Relaxed structures from a DFT study of these cases:
- tricarbonyl(trimethylenemethane)ruthenium adsorbed on a full inhibitor layer of butanethiol (bound by BuSH → C4H9S* + ½ H2; 5.6 per nm²) on bare TiN(100)
- the reaction [C4H9S]* + Ru(tmm)(CO)3 → [C4H9S]Ru(tmm)(CO)2* + CO (Ru(tmm)(CO)3 = tricarbonyl(trimethylenemethane)ruthenium) at a full inhibitor layer of butanethiol (bound by BuSH → C4H9S* + ½ H2; 5.6 per nm²) on bare TiN(100)
- the reaction Ru(tmm)(CO)3 → Ru(tmm)(CO)2* + CO* (Ru(tmm)(CO)3 = tricarbonyl(trimethylenemethane)ruthenium) at a full inhibitor layer of butanethiol (bound by BuSH → C4H9S* + ½ H2; 5.6 per nm²) on bare TiN(100)
- tricarbonyl(trimethylenemethane)ruthenium adsorbed on a full inhibitor layer of butanethiol (bound by BuSH → C4H9S* + ½ H2; 5.6 per nm²), less one molecule per cell, on bare TiN(100)
- the reaction Ru(tmm)(CO)3 → Ru(tmm)(CO)2* + CO* (Ru(tmm)(CO)3 = tricarbonyl(trimethylenemethane)ruthenium) at a full inhibitor layer of butanethiol (bound by BuSH → C4H9S* + ½ H2; 5.6 per nm²), less one molecule per cell, on bare TiN(100)
- the reaction [C4H9S]* + Ru(tmm)(CO)3 → [C4H9S]Ru(tmm)(CO)2* + CO (Ru(tmm)(CO)3 = tricarbonyl(trimethylenemethane)ruthenium) at a full inhibitor layer of butanethiol (bound by BuSH → C4H9S* + ½ H2; 5.6 per nm²), less one molecule per cell, on bare TiN(100)

They can include metastable forms and reference structures, such as a clean host or a free molecule. Learned potentials proposed many of the starting structures, and made any amorphous part.

A slab (C43H87N80O3RuS9Ti80), relaxed in r2SCAN+rVV10 with the first 80 atoms held:
303
Lattice="13.3585 0 0 0 13.3585 0 0 0 32.5" pbc="T T F"
N 0 0 6
N 6.679 0 6
Ti 4.676 0.668 6
Ti 11.355 0.668 6
N 2.672 1.336 6
N 9.351 1.336 6
Ti 0.668 2.004 6
Ti 7.347 2.004 6
N 5.343 2.672 6
N 12.023 2.672 6
Ti 3.34 3.34 6
Ti 10.019 3.34 6
N 1.336 4.008 6
N 8.015 4.008 6
Ti 6.011 4.676 6
Ti 12.691 4.676 6
N 4.008 5.343 6
N 10.687 5.343 6
Ti 2.004 6.011 6
Ti 8.683 6.011 6
N 0 6.679 6
N 6.679 6.679 6
Ti 4.676 7.347 6
Ti 11.355 7.347 6
N 2.672 8.015 6
N 9.351 8.015 6
Ti 0.668 8.683 6
Ti 7.347 8.683 6
N 5.343 9.351 6
N 12.023 9.351 6
Ti 3.34 10.019 6
Ti 10.019 10.019 6
N 1.336 10.687 6
N 8.015 10.687 6
Ti 6.011 11.355 6
Ti 12.691 11.355 6
N 4.008 12.023 6
N 10.687 12.023 6
Ti 2.004 12.691 6
Ti 8.683 12.691 6
Ti 0 0 8.112
Ti 6.679 0 8.112
N 4.676 0.668 8.112
N 11.355 0.668 8.112
Ti 2.672 1.336 8.112
Ti 9.351 1.336 8.112
N 0.668 2.004 8.112
N 7.347 2.004 8.112
Ti 5.343 2.672 8.112
Ti 12.023 2.672 8.112
N 3.34 3.34 8.112
N 10.019 3.34 8.112
Ti 1.336 4.008 8.112
Ti 8.015 4.008 8.112
N 6.011 4.676 8.112
N 12.691 4.676 8.112
Ti 4.008 5.343 8.112
Ti 10.687 5.343 8.112
N 2.004 6.011 8.112
N 8.683 6.011 8.112
Ti 0 6.679 8.112
Ti 6.679 6.679 8.112
N 4.676 7.347 8.112
N 11.355 7.347 8.112
Ti 2.672 8.015 8.112
Ti 9.351 8.015 8.112
N 0.668 8.683 8.112
N 7.347 8.683 8.112
Ti 5.343 9.351 8.112
Ti 12.023 9.351 8.112
N 3.34 10.019 8.112
N 10.019 10.019 8.112
Ti 1.336 10.687 8.112
Ti 8.015 10.687 8.112
N 6.011 11.355 8.112
N 12.691 11.355 8.112
Ti 4.008 12.023 8.112
Ti 10.687 12.023 8.112
N 2.004 12.691 8.112
N 8.683 12.691 8.112
Ti 4.695 0.655 10.212
Ti 11.374 0.671 10.218
N 2.678 1.336 10.234
Ti 0.653 1.997 10.209
Ti 7.363 2.022 10.24
Ti 10.023 3.321 10.246
Ti 5.997 4.662 10.244
Ti 12.7 4.686 10.221
N 10.681 5.347 10.24
Ti 1.981 6.004 10.24
Ti 8.664 6.025 10.21
Ti 4.682 7.335 10.239
Ti 11.337 7.373 10.22
Ti 0.678 8.689 10.223
Ti 7.329 8.678 10.236
Ti 3.332 10 10.231
Ti 10.024 10.033 10.221
Ti 12.676 11.344 10.23
Ti 6.028 11.357 10.222
Ti 2.018 12.666 10.202
Ti 8.674 12.699 10.244
N 6.686 0.012 10.268
N 9.361 1.331 10.278
N 5.343 2.666 10.273
N 12.026 2.68 10.26
Ti 3.339 3.361 10.255
N 1.329 4.001 10.274
N 8.016 4.015 10.276
N 3.994 5.346 10.281
N 6.672 6.669 10.274
N 13.344 6.692 10.265
N 2.673 7.998 10.273
N 9.337 8.032 10.262
N 5.335 9.352 10.269
N 12.024 9.35 10.265
N 1.331 10.685 10.263
N 8.02 10.683 10.269
N 4.019 12.004 10.257
N 10.683 12.036 10.268
N 0.012 13.341 10.261
N 4.624 0.62 12.244
N 11.445 0.694 12.246
Ti 2.692 1.335 12.213
N 0.713 1.936 12.243
Ti 10.678 5.348 12.222
N 8.724 6.056 12.241
N 2.079 12.698 12.222
N 7.421 2.039 12.296
N 5.942 4.641 12.309
N 12.65 4.745 12.284
N 1.909 5.981 12.297
N 11.277 7.341 12.28
N 4.725 7.371 12.274
N 0.718 8.709 12.263
N 7.277 8.653 12.295
N 3.274 9.98 12.291
N 10.075 10.058 12.256
N 12.63 11.329 12.296
N 6.071 11.385 12.256
N 8.619 12.667 12.298
Ti 6.668 0.038 12.369
Ti 9.389 1.336 12.388
Ti 5.35 2.663 12.385
Ti 12.062 2.667 12.372
N 3.325 3.328 12.441
N 10.037 3.347 12.421
Ti 1.276 4 12.366
Ti 8.023 4.026 12.393
Ti 3.972 5.335 12.4
Ti 6.692 6.645 12.38
Ti 13.324 6.724 12.367
Ti 2.684 7.981 12.373
Ti 9.327 8.06 12.369
Ti 12.031 9.338 12.376
Ti 5.336 9.367 12.379
Ti 1.332 10.705 12.37
Ti 8.025 10.68 12.376
Ti 4.032 11.979 12.356
Ti 10.683 12.054 12.377
Ti 0.036 13.317 12.366
S 10.291 0.124 14.495
S 6.063 1.456 14.526
S 13.312 3.015 14.526
S 7.673 5.408 14.548
S 3.591 6.701 14.536
S 12.921 8.168 14.548
S 8.921 9.491 14.516
S 4.928 10.783 14.515
S 0.977 12.161 14.487
H 3.933 0.347 14.699
H 12.025 5.001 14.914
H 1.383 5.935 15.144
H 10.399 3.204 15.232
H 5.527 4.562 15.237
H 10.713 7.447 15.247
H 6.739 8.694 15.19
H 2.751 9.958 15.174
H 12.147 11.463 15.229
H 8.082 12.751 15.171
H 3.532 2.784 15.299
C 4.574 0.897 15.402
C 12.302 4.14 15.534
C 6.483 4.719 15.746
C 2.337 6.027 15.675
C 7.696 8.849 15.7
C 3.707 10.113 15.688
C 13.117 11.61 15.717
C 9.037 12.92 15.68
C 11.673 7.604 15.753
H 1.848 1.125 15.964
H 6.856 3.736 16.045
H 2.659 5.021 15.961
H 8.054 7.867 16.021
H 4.072 9.13 15.996
C 3.796 2.03 16.054
C 11.065 3.429 16.071
H 12.01 6.641 16.136
H 0.091 10.636 16.081
H 9.371 11.956 16.071
H 4.893 0.169 16.151
H 12.935 4.511 16.345
H 12.678 0.225 16.44
H 8.494 1.52 16.368
H 11.368 2.46 16.481
H 11.112 9.525 16.547
H 7.113 10.74 16.537
H 5.924 6.597 16.624
H 1.85 7.91 16.573
H 3.077 11.972 16.55
C 2.53 1.51 16.727
C 8.896 0.592 16.79
H 4.436 2.533 16.786
H 10.101 5.23 16.779
C 13.015 12.623 16.847
H 1.487 3.389 16.917
C 2.195 6.923 16.898
C 11.522 8.578 16.912
C 7.536 9.791 16.885
C 3.537 11.038 16.886
C 6.307 5.625 16.954
C 10.305 4.215 17.14
H 9.891 0.831 17.181
H 9.324 3.746 17.275
H 3.184 7.068 17.349
H 12.515 8.798 17.323
H 8.526 10.02 17.298
H 4.525 11.298 17.285
H 0.656 12.795 17.264
H 2.79 0.659 17.362
H 7.286 5.809 17.416
H 4.372 4.883 17.534
H 0.24 6.277 17.509
C 1.826 2.57 17.554
H 9.64 7.803 17.616
H 5.665 8.988 17.579
H 1.696 10.187 17.604
H 11.08 11.997 17.551
H 7.01 13.252 17.564
C 8.015 0.12 17.937
C 1.24 6.365 17.948
C 5.357 5.033 17.992
C 10.637 8.014 18.02
C 6.66 9.205 17.986
C 2.694 10.418 17.995
C 12.082 12.169 17.962
H 0.948 2.169 18.068
H 1.547 5.351 18.223
H 2.499 2.991 18.306
H 5.709 4.035 18.285
H 11.044 7.05 18.345
H 7.073 8.241 18.303
H 3.132 9.458 18.291
H 12.421 11.202 18.349
H 8.416 12.54 18.337
H 12.006 4.736 18.411
C 11.026 4.256 18.482
H 11.686 0.799 18.731
H 7.471 2.082 18.685
O 4.785 0.753 18.832
H 11.188 3.243 18.862
H 10.14 9.926 18.925
H 6.132 11.102 18.905
C 7.939 1.161 19.046
H 4.872 6.912 18.963
H 0.835 8.243 18.962
H 2.135 12.287 18.955
C 12.011 13.18 19.099
H 10.447 4.802 19.231
C 5.219 5.91 19.229
C 1.165 7.229 19.2
C 10.527 8.947 19.219
C 6.536 10.128 19.192
C 2.573 11.319 19.218
H 8.939 1.416 19.409
H 12.992 13.314 19.564
H 6.18 6.022 19.739
H 2.145 7.305 19.68
H 11.506 9.108 19.678
H 7.513 10.301 19.651
H 3.555 11.512 19.658
C 4.42 1.189 19.825
H 7.355 0.8 19.895
H 4.505 5.489 19.94
H 0.47 6.809 19.93
H 11.313 12.866 19.878
H 9.862 8.539 19.983
H 5.878 9.703 19.954
H 1.943 10.869 19.988
O 2.052 4.149 20.747
C 2.741 3.272 21.005
H 6.573 2.878 21.226
Ru 3.92 1.864 21.542
C 2.558 0.564 21.882
C 5.741 3.135 21.872
H 5.525 4.191 21.974
H 6.41 0.553 22.054
O 1.758 13.139 22.117
C 5.577 0.863 22.673
C 5.404 2.256 22.948
H 5.232 0.141 23.402
C 4.199 2.585 23.646
H 3.948 3.629 23.787
H 3.828 1.899 24.396
